Orthorhombic PbSr2RhO5 from first principles

This crystal was built from BaSr2RhO5 (Immm; itself a constructed crystal) by replacing Ba by Pb.

How was it computed?
VASP relaxed the cell in r2SCAN, with PBE PAW potentials (O, Sr_sv, Rh_pv, Pb_d), a 520 eV cutoff, Gaussian smearing of 0.1 eV. That geometry also served for the hybrid HSE06 (VASP). A copy was also relaxed with PBEsol (VASP) and the machine-learned potential PET-MAD-S 1.6.

Computing times, on virtual CPUs of a shared Intel Xeon server
Method | k-points | One run
r2SCAN (VASP) | 9×9×9 | not given
r2SCAN (GPAW) | 9×9×9 | 16 min on 8 CPUs
PBEsol (VASP) | 9×9×9 | not given
OFR2 (VASP) | 9×9×9 | not given
HSE06 (VASP) | 8×8×8 | not given
PET-MAD-S 1.6 | n/a | under 1 s on 1 CPU
PBEsol+DMFT (w2dynamics) | 10×10×10 | not given
One run is the wall time to compute the 9-atom cell from scratch, at fixed geometry with those k-points, plus any analysis of its bands, orbitals and charges, which differs between methods. HSE06 (VASP) takes its exact exchange from every second k-point along each axis. DMFT's k-points and times are for primitive cells, which can have fewer atoms, and one run covers its bands and all the iterations of its loop.

HSE06 tends to make a metal's bands too wide and its moments too large, so a GGA is often nearer to measurement. The density of states is a broadened average over interpolated bands, and can be 20% or more from the value at the Fermi level itself. A review of the runs doubts the density of states from PBEsol (VASP), r2SCAN (VASP) and OFR2 (VASP), as the average over energy may be far from the value at the Fermi level itself, and can even change the other way. A review of the runs doubts the density of states from HSE06 (VASP), as the k-mesh, or the interpolation on it, may be too coarse.

Where are the atoms?
The crystal is orthorhombic (Immm). Its primitive cell in POSCAR format:
PbSr2RhO5
1.0
-3.7805 0 0
0 5.9878 0
1.8902 -2.9939 -5.857
O Sr Rh Pb
5 2 1 1
Direct
0 0.5 0
0.6247 0.864 0.2495
0.3753 0.136 0.7505
0.6247 0.3855 0.2495
0.3753 0.6145 0.7505
0.2146 0.7146 0.4292
0.7854 0.2854 0.5708
0.5 0.5 0
0 0 0

What does the calculation predict?
Property | Method and value
Formation energy (eV/atom) | r2SCAN gives −1.929, PBEsol gives −1.813
Volume per atom (Å³) | r2SCAN gives 14.73, PBEsol gives 14.43, PET-MAD-S 1.6 gives 14.74
Bulk modulus (GPa) | PET-MAD-S 1.6 gives 114
Density of states at E_F (states/eV per atom) | r2SCAN gives 0.36, HSE06 gives 0.09, PBEsol gives 0.38

It has no band gap in r2SCAN, and the states at the Fermi level are mainly Rh d and O p. It has none in HSE06 either. Dynamical mean-field theory (PBEsol+DMFT in w2dynamics; U = 4.5 eV and J = 0.67 eV on Rh d; a static U of 8 eV on O p) describes the paramagnet at 600 K. Such results depend on U and J, and some true Mott insulators stay metals. The paramagnet is a Fermi liquid. It has a mass enhancement of 1.4 and no large unscreened d moment.

What is known of its stability?
At 0 K, PET-MAD-S 1.6 finds it unstable, with imaginary vibration at the zone centre (down to 140i cm⁻¹).